Relaxed crystal structures

MgSc3GeN5 (R3m), relaxed in r2SCAN:
{"group": "R3m", "cell": {"a": 3.158, "c": 39.831}, "sites": [["Mg", "3a", 0, 0, 0], ["Sc", "3a", 0, 0, 0.1902], ["Sc", "3a", 0, 0, 0.3914], ["Sc", "3a", 0, 0, 0.7902], ["Ge", "3a", 0, 0, 0.5978], ["N", "3a", 0, 0, 0.0905], ["N", "3a", 0, 0, 0.2847], ["N", "3a", 0, 0, 0.4889], ["N", "3a", 0, 0, 0.5538], ["N", "3a", 0, 0, 0.6916]]}

MgSc3GeN5 (Cm), relaxed in r2SCAN:
{"group": "Cm", "cell": {"a": 10.372, "b": 3.098, "c": 7.637, "beta": 119.09}, "sites": [["Ge", "2a", 0, 0, 0], ["Mg", "2a", 0.2128, 0, 0.8132], ["Sc", "2a", 0.4148, 0, 0.6202], ["Sc", "2a", 0.6156, 0, 0.422], ["Sc", "2a", 0.8095, 0, 0.2127], ["N", "2a", 0.0116, 0, 0.5139], ["N", "2a", 0.2137, 0, 0.3163], ["N", "2a", 0.4174, 0, 0.107], ["N", "2a", 0.5989, 0, 0.9301], ["N", "2a", 0.8189, 0, 0.7283]]}

MgSc3GeN5 (P3m1), relaxed in r2SCAN:
{"group": "P3m1", "cell": {"a": 3.187, "c": 13.247}, "sites": [["N", "1a", 0, 0, 0], ["Sc", "1b", "1/3", "2/3", 0.1012], ["N", "1c", "2/3", "1/3", 0.1966], ["Sc", "1a", 0, 0, 0.2973], ["N", "1b", "1/3", "2/3", 0.3925], ["Sc", "1c", "2/3", "1/3", 0.4942], ["N", "1a", 0, 0, 0.5792], ["Ge", "1a", 0, 0, 0.7111], ["N", "1c", "2/3", "1/3", 0.7673], ["Mg", "1c", "2/3", "1/3", 0.9283]]}

MgSc3GeN5 (Pm), relaxed in r2SCAN:
{"group": "Pm", "cell": {"a": 5.582, "b": 3.177, "c": 52.121, "beta": 90.06}, "sites": [["Sc", "1a", 0.3333, 0, 0.0254], ["Sc", "1b", 0.8335, 0.5, 0.0256], ["Sc", "1a", 0.0014, 0, 0.0753], ["Sc", "1b", 0.501, 0.5, 0.0753], ["Sc", "1a", 0.6692, 0, 0.1251], ["Sc", "1b", 0.1692, 0.5, 0.1251], ["Sc", "1a", 0.3372, 0, 0.1749], ["Sc", "1b", 0.8372, 0.5, 0.1749], ["Sc", "1a", 0.0052, 0, 0.2246], ["Sc", "1b", 0.5052, 0.5, 0.2246], ["Sc", "1a", 0.6732, 0, 0.2743], ["Sc", "1b", 0.1732, 0.5, 0.2743], ["Sc", "1a", 0.3412, 0, 0.324], ["Sc", "1b", 0.8412, 0.5, 0.324], ["Sc", "1a", 0.0092, 0, 0.3737], ["Sc", "1b", 0.5092, 0.5, 0.3737], ["Sc", "1a", 0.6772, 0, 0.4234], ["Sc", "1b", 0.1772, 0.5, 0.4234], ["Sc", "1a", 0.3452, 0, 0.4732], ["Sc", "1b", 0.8452, 0.5, 0.4731], ["Sc", "1a", 0.0131, 0, 0.5228], ["Sc", "1b", 0.5136, 0.5, 0.5229], ["Sc", "1a", 0.6826, 0, 0.5729], ["Sc", "1b", 0.1818, 0.5, 0.5727], ["N", "1a", 0.0006, 0, 0.0015], ["N", "1b", 0.4983, 0.5, 0.0014], ["N", "1a", 0.668, 0, 0.0512], ["N", "1b", 0.1676, 0.5, 0.0513], ["N", "1a", 0.3358, 0, 0.1009], ["N", "1b", 0.8357, 0.5, 0.1009], ["N", "1a", 0.0038, 0, 0.1506], ["N", "1b", 0.5037, 0.5, 0.1506], ["N", "1a", 0.6717, 0, 0.2002], ["N", "1b", 0.1717, 0.5, 0.2002], ["N", "1a", 0.3396, 0, 0.2499], ["N", "1b", 0.8396, 0.5, 0.2499], ["N", "1a", 0.0076, 0, 0.2996], ["N", "1b", 0.5076, 0.5, 0.2996], ["N", "1a", 0.6756, 0, 0.3493], ["N", "1b", 0.1756, 0.5, 0.3493], ["N", "1a", 0.3435, 0, 0.399], ["N", "1b", 0.8436, 0.5, 0.399], ["N", "1a", 0.0115, 0, 0.4487], ["N", "1b", 0.5115, 0.5, 0.4487], ["N", "1a", 0.6794, 0, 0.4984], ["N", "1b", 0.1795, 0.5, 0.4984], ["N", "1a", 0.3475, 0, 0.5482], ["N", "1b", 0.8472, 0.5, 0.5481], ["N", "1a", 0.012, 0, 0.5949], ["N", "1b", 0.5158, 0.5, 0.5956], ["Ge", "1a", 0.0226, 0, 0.628], ["Ge", "1b", 0.5106, 0.5, 0.6287], ["N", "1a", 0.6854, 0, 0.6442], ["N", "1b", 0.1817, 0.5, 0.6426], ["Ge", "1a", 0.682, 0, 0.6819], ["Mg", "1b", 0.1741, 0.5, 0.6827], ["N", "1a", 0.9847, 0, 0.6948], ["N", "1b", 0.528, 0.5, 0.6916], ["Ge", "1a", -0.0032, 0, 0.7312], ["Mg", "1b", 0.5108, 0.5, 0.7326], ["N", "1a", 0.6969, 0, 0.7449], ["N", "1b", 0.1563, 0.5, 0.7406], ["Ge", "1a", 0.6853, 0, 0.7811], ["Mg", "1b", 0.1724, 0.5, 0.7819], ["N", "1a", 0.9869, 0, 0.7944], ["N", "1b", 0.5262, 0.5, 0.7905], ["Ge", "1a", -0.0004, 0, 0.8306], ["Mg", "1b", 0.5127, 0.5, 0.8319], ["N", "1a", 0.6998, 0, 0.8442], ["N", "1b", 0.1583, 0.5, 0.84], ["Ge", "1a", 0.6863, 0, 0.8805], ["Mg", "1b", 0.1706, 0.5, 0.881], ["N", "1a", 0.9882, 0, 0.8942], ["N", "1b", 0.5242, 0.5, 0.8892], ["Ge", "1a", -0.015, 0, 0.9307], ["Mg", "1b", 0.505, 0.5, 0.93], ["N", "1a", 0.684, 0, 0.943], ["N", "1b", 0.1513, 0.5, 0.9411], ["Mg", "1a", 0.6684, 0, 0.9812], ["Mg", "1b", 0.1642, 0.5, 0.981]]}

MgSc3GeN5 (Pm), relaxed in r2SCAN:
{"group": "Pm", "cell": {"a": 5.618, "b": 3.199, "c": 13.186, "beta": 89.45}, "sites": [["Mg", "1a", 0.3333, 0, 0.1044], ["Sc", "1b", 0.8465, 0.5, 0.0959], ["N", "1a", 0.6717, 0, 0.1769], ["N", "1b", 0.1639, 0.5, 0.1782], ["Sc", "1a", 0.0039, 0, 0.2871], ["Sc", "1b", 0.5009, 0.5, 0.2857], ["N", "1a", 0.3308, 0, 0.3739], ["N", "1b", 0.8338, 0.5, 0.3747], ["Sc", "1a", 0.666, 0, 0.4817], ["Sc", "1b", 0.1682, 0.5, 0.4852], ["N", "1a", 0.9928, 0, 0.5682], ["N", "1b", 0.4973, 0.5, 0.5578], ["Ge", "1a", 0.0104, 0, 0.7029], ["Sc", "1b", 0.5148, 0.5, 0.703], ["N", "1a", 0.7072, 0, 0.7691], ["N", "1b", 0.1569, 0.5, 0.7553], ["Ge", "1a", 0.6969, 0, 0.9107], ["Mg", "1b", 0.174, 0.5, 0.9105], ["N", "1a", 0.9892, 0, 0.9752], ["N", "1b", 0.5328, 0.5, 0.9569]]}

MgSc3GeN5 (Pm), relaxed in r2SCAN:
{"group": "Pm", "cell": {"a": 4.641, "b": 3.171, "c": 16.15, "beta": 89.99}, "sites": [["Sc", "1a", 0.02, 0, 0.003], ["N", "1a", 0.4743, 0, 0.9981], ["Sc", "1b", 0.505, 0.5, 0.0907], ["N", "1b", -0.006, 0.5, 0.0883], ["Sc", "1a", 0.0008, 0, 0.1945], ["N", "1a", 0.4978, 0, 0.1911], ["Sc", "1b", 0.5011, 0.5, 0.2877], ["N", "1b", -0.0027, 0.5, 0.2839], ["Sc", "1a", 0.0045, 0, 0.3904], ["N", "1a", 0.4942, 0, 0.388], ["Sc", "1b", 0.5214, 0.5, 0.4802], ["N", "1b", -0.0208, 0.5, 0.4772], ["Mg", "1a", 0.0922, 0, 0.5818], ["N", "1b", 0.3834, 0.5, 0.6013], ["Ge", "1b", 0.624, 0.5, 0.6883], ["N", "1a", 0.8441, 0, 0.6876], ["Mg", "1a", 0.1373, 0, 0.7808], ["N", "1b", 0.4046, 0.5, 0.7917], ["Ge", "1b", 0.6286, 0.5, 0.8837], ["N", "1a", 0.8677, 0, 0.8803]]}

MgSc3GeN5 (P-1), relaxed in r2SCAN:
{"group": "P-1", "cell": {"a": 5.544, "b": 6.282, "c": 13.139, "alpha": 81.04, "beta": 79.42, "gamma": 88.01}, "sites": [["Mg", "2i", 0.1391, 0.2198, 0.3016], ["Mg", "2i", 0.3452, 0.4971, 0.7005], ["Sc", "2i", 0.0362, 0.5937, 0.1063], ["Sc", "2i", 0.0507, 0.089, 0.1009], ["Sc", "2i", 0.2451, 0.8755, 0.5072], ["Sc", "2i", 0.2615, 0.365, 0.5029], ["Sc", "2i", 0.4562, 0.6546, 0.9011], ["Sc", "2i", 0.4665, 0.1626, 0.8966], ["Ge", "2i", 0.1607, 0.6777, 0.3302], ["Ge", "2i", 0.3693, 0.96, 0.7272], ["N", "2i", 0.02, 0.0975, 0.6018], ["N", "2i", 0.0379, 0.5675, 0.6012], ["N", "2i", 0.1712, 0.7115, 0.7986], ["N", "2i", 0.1891, 0.1835, 0.7952], ["N", "2i", 0.2423, 0.8667, 0.0042], ["N", "2i", 0.2491, 0.3759, 0.0009], ["N", "2i", 0.3205, 0.5665, 0.2077], ["N", "2i", 0.3639, 0.0685, 0.1933], ["N", "2i", 0.4263, 0.6525, 0.41], ["N", "2i", 0.4679, 0.148, 0.3952]]}

MgSc3GeN5 (P2/m), relaxed in r2SCAN:
{"group": "P2/m", "cell": {"a": 5.416, "b": 3.167, "c": 53.739, "beta": 89.83}, "sites": [["Mg", "2n", 0.2033, 0.5, 0.0181], ["N", "2n", 0.7991, 0.5, 0.0205], ["N", "2m", 0.344, 0, 0.0378], ["Ge", "2m", 0.6933, 0, 0.0371], ["Ge", "2m", 0.1918, 0, 0.069], ["N", "2m", 0.8417, 0, 0.0686], ["N", "2n", 0.2986, 0.5, 0.0855], ["Mg", "2n", 0.6972, 0.5, 0.089], ["Mg", "2n", 0.1941, 0.5, 0.1221], ["N", "2n", 0.7989, 0.5, 0.1273], ["N", "2m", 0.34, 0, 0.1409], ["Ge", "2m", 0.6897, 0, 0.1447], ["Ge", "2m", 0.1739, 0, 0.1706], ["N", "2m", 0.8368, 0, 0.1767], ["N", "2n", 0.2981, 0.5, 0.1875], ["Sc", "2m", 0.5103, 0, 0.2095], ["Mg", "2n", 1.0034, 0.5, 0.2122], ["N", "2m", 0.1768, 0, 0.2339], ["N", "2n", 0.669, 0.5, 0.232], ["Sc", "2m", 0.844, 0, 0.2574], ["Sc", "2n", 0.338, 0.5, 0.2572], ["N", "2m", 0.508, 0, 0.2818], ["N", "2n", 0.0041, 0.5, 0.2814], ["Sc", "2m", 0.1731, 0, 0.306], ["Sc", "2n", 0.6718, 0.5, 0.3057], ["N", "2m", 0.8389, 0, 0.3302], ["N", "2n", 0.3374, 0.5, 0.33], ["Sc", "2m", 0.5046, 0, 0.3544], ["Sc", "2n", 0.0039, 0.5, 0.3544], ["N", "2m", 0.1705, 0, 0.3787], ["N", "2n", 0.6698, 0.5, 0.3786], ["Sc", "2m", 0.8363, 0, 0.4029], ["Sc", "2n", 0.336, 0.5, 0.4029], ["N", "2m", 0.5022, 0, 0.4272], ["N", "2n", 0.002, 0.5, 0.4272], ["Sc", "2m", 0.1681, 0, 0.4515], ["Sc", "2n", 0.668, 0.5, 0.4515], ["N", "2m", 0.8341, 0, 0.4757], ["N", "2n", 0.334, 0.5, 0.4757], ["Sc", "1g", 0.5, 0, 0.5], ["Sc", "1f", 0, 0.5, 0.5]]}

MgSc3GeN5 (P1), relaxed in r2SCAN:
{"group": "P1", "cell": {"a": 5.577, "b": 3.159, "c": 52.176, "alpha": 89.55, "beta": 89.75, "gamma": 90.24}, "sites": [["Mg", "1a", 0.3333, 0, 0.0264], ["Sc", "1a", 0.8444, 0.4977, 0.0247], ["Sc", "1a", 0.0042, -0.0075, 0.0729], ["Sc", "1a", 0.5018, 0.4928, 0.0726], ["Sc", "1a", 0.6684, -0.0136, 0.1223], ["Sc", "1a", 0.1683, 0.4864, 0.1225], ["Sc", "1a", 0.3341, -0.0199, 0.172], ["Sc", "1a", 0.8339, 0.4801, 0.172], ["Sc", "1a", -0.0003, -0.0261, 0.2217], ["Sc", "1a", 0.4996, 0.4739, 0.2217], ["Sc", "1a", 0.6654, -0.0324, 0.2714], ["Sc", "1a", 0.1654, 0.4676, 0.2714], ["Sc", "1a", 0.3311, -0.0386, 0.3211], ["Sc", "1a", 0.8311, 0.4614, 0.3211], ["Sc", "1a", -0.0032, -0.0449, 0.3708], ["Sc", "1a", 0.4968, 0.4551, 0.3708], ["Sc", "1a", 0.6625, -0.0513, 0.4206], ["Sc", "1a", 0.1625, 0.4487, 0.4206], ["Sc", "1a", 0.3282, -0.0579, 0.4703], ["Sc", "1a", 0.8282, 0.4422, 0.4703], ["Sc", "1a", -0.0062, -0.0647, 0.5201], ["Sc", "1a", 0.4946, 0.4353, 0.5201], ["Sc", "1a", 0.6614, -0.0777, 0.5701], ["Sc", "1a", 0.1637, 0.4361, 0.5701], ["N", "1a", 0.9814, 0.0002, 0.9945], ["N", "1a", 0.5209, 0.4975, 0.9911], ["N", "1a", 0.6713, -0.0053, 0.0458], ["N", "1a", 0.1631, 0.4961, 0.0461], ["N", "1a", 0.3347, -0.0108, 0.0958], ["N", "1a", 0.8333, 0.4893, 0.0961], ["N", "1a", 0.0002, -0.017, 0.1458], ["N", "1a", 0.4996, 0.483, 0.1459], ["N", "1a", 0.6658, -0.0232, 0.1957], ["N", "1a", 0.1656, 0.4768, 0.1957], ["N", "1a", 0.3315, -0.0295, 0.2454], ["N", "1a", 0.8314, 0.4705, 0.2454], ["N", "1a", -0.0028, -0.0357, 0.2952], ["N", "1a", 0.4972, 0.4643, 0.2952], ["N", "1a", 0.6629, -0.042, 0.3449], ["N", "1a", 0.1629, 0.4581, 0.3449], ["N", "1a", 0.3286, -0.0482, 0.3946], ["N", "1a", 0.8286, 0.4518, 0.3946], ["N", "1a", -0.0057, -0.0546, 0.4443], ["N", "1a", 0.4942, 0.4453, 0.4443], ["N", "1a", 0.6597, -0.0609, 0.494], ["N", "1a", 0.1597, 0.4388, 0.4941], ["N", "1a", 0.3263, -0.0654, 0.5439], ["N", "1a", 0.8238, 0.4315, 0.5435], ["N", "1a", 0.982, -0.0333, 0.5915], ["N", "1a", 0.5016, 0.3908, 0.5942], ["Ge", "1a", 0.3905, 0.1217, 0.6249], ["Sc", "1a", 0.8724, 0.5152, 0.6192], ["N", "1a", 0.691, 0.0296, 0.6414], ["N", "1a", 0.2208, 0.608, 0.6367], ["Ge", "1a", 0.6784, 0.0313, 0.6767], ["Mg", "1a", 0.1772, 0.5508, 0.6761], ["N", "1a", 0.985, 0.044, 0.6906], ["N", "1a", 0.5262, 0.5285, 0.6884], ["Ge", "1a", 0.9957, 0.0375, 0.726], ["Mg", "1a", 0.5069, 0.5317, 0.7273], ["N", "1a", 0.6948, 0.0315, 0.7416], ["N", "1a", 0.1518, 0.5369, 0.7374], ["Ge", "1a", 0.6809, 0.0267, 0.7767], ["Mg", "1a", 0.1679, 0.5294, 0.7769], ["N", "1a", 0.9818, 0.0262, 0.7919], ["N", "1a", 0.5215, 0.5242, 0.7878], ["Ge", "1a", 0.9929, 0.0219, 0.827], ["Mg", "1a", 0.5038, 0.5199, 0.8272], ["N", "1a", 0.6901, 0.019, 0.8421], ["N", "1a", 0.1501, 0.5216, 0.8382], ["Ge", "1a", 0.6759, 0.0138, 0.8772], ["Mg", "1a", 0.1645, 0.5156, 0.8776], ["N", "1a", 0.9767, 0.0125, 0.8924], ["N", "1a", 0.5178, 0.5111, 0.8884], ["Ge", "1a", 0.9886, 0.0084, 0.9276], ["Mg", "1a", 0.501, 0.5064, 0.9278], ["N", "1a", 0.6852, 0.0055, 0.9428], ["N", "1a", 0.1474, 0.5082, 0.9385], ["Ge", "1a", 0.684, 0.0006, 0.9782], ["Mg", "1a", 0.1664, 0.503, 0.9777]]}

MgSc3GeN5 (Cmc21), relaxed in r2SCAN:
{"group": "Cmc2_1", "cell": {"a": 3.151, "b": 61.936, "c": 4.633}, "sites": [["Mg", "4a", 0, 0.016, 0], ["Mg", "4a", 0, 0.0845, 0.4865], ["Sc", "4a", 0, 0.1344, 0.4673], ["Sc", "4a", 0, 0.1859, 0.4677], ["Sc", "4a", 0, 0.2371, 0.4677], ["Sc", "4a", 0, 0.2881, 0.4677], ["Sc", "4a", 0, 0.339, 0.4676], ["Sc", "4a", 0, 0.3895, 0.4667], ["Ge", "4a", 0, 0.4363, 0.531], ["Ge", "4a", 0, 0.4663, 0.023], ["N", "4a", 0, 0.0175, 0.4508], ["N", "4a", 0, 0.0816, 0.9563], ["N", "4a", 0, 0.1343, 0.968], ["N", "4a", 0, 0.1858, 0.9675], ["N", "4a", 0, 0.237, 0.9675], ["N", "4a", 0, 0.2881, 0.9675], ["N", "4a", 0, 0.339, 0.9676], ["N", "4a", 0, 0.3895, 0.9696], ["N", "4a", 0, 0.438, 0.9219], ["N", "4a", 0, 0.4642, 0.4178]]}

MgSc3GeN5 (Cmc21), relaxed in r2SCAN:
{"group": "Cmc2_1", "cell": {"a": 3.159, "b": 123.837, "c": 4.65}, "sites": [["Mg", "4a", 0, 0.008, 0.0008], ["Mg", "4a", 0, 0.0406, 0.5008], ["Mg", "4a", 0, 0.0566, 0], ["Mg", "4a", 0, 0.0908, 0.4857], ["Sc", "4a", 0, 0.1157, 0.4656], ["Sc", "4a", 0, 0.1415, 0.4661], ["Sc", "4a", 0, 0.167, 0.4661], ["Sc", "4a", 0, 0.1926, 0.4662], ["Sc", "4a", 0, 0.2181, 0.4661], ["Sc", "4a", 0, 0.2436, 0.4661], ["Sc", "4a", 0, 0.2691, 0.4661], ["Sc", "4a", 0, 0.2946, 0.4662], ["Sc", "4a", 0, 0.3201, 0.4662], ["Sc", "4a", 0, 0.3456, 0.4661], ["Sc", "4a", 0, 0.371, 0.4659], ["Sc", "4a", 0, 0.3962, 0.4648], ["Ge", "4a", 0, 0.4196, 0.5302], ["Ge", "4a", 0, 0.4346, 0.0223], ["Ge", "4a", 0, 0.4681, 0.5254], ["Ge", "4a", 0, 0.4833, 0.0253], ["N", "4a", 0, 0.0088, 0.4483], ["N", "4a", 0, 0.0399, 0.9484], ["N", "4a", 0, 0.0574, 0.449], ["N", "4a", 0, 0.0893, 0.9544], ["N", "4a", 0, 0.1157, 0.9666], ["N", "4a", 0, 0.1414, 0.9662], ["N", "4a", 0, 0.167, 0.9661], ["N", "4a", 0, 0.1926, 0.9661], ["N", "4a", 0, 0.2181, 0.9661], ["N", "4a", 0, 0.2436, 0.9661], ["N", "4a", 0, 0.2691, 0.9661], ["N", "4a", 0, 0.2946, 0.9661], ["N", "4a", 0, 0.3201, 0.9661], ["N", "4a", 0, 0.3456, 0.9662], ["N", "4a", 0, 0.371, 0.9663], ["N", "4a", 0, 0.3962, 0.9686], ["N", "4a", 0, 0.4204, 0.9196], ["N", "4a", 0, 0.4336, 0.4156], ["N", "4a", 0, 0.4691, 0.9174], ["N", "4a", 0, 0.4823, 0.4174]]}
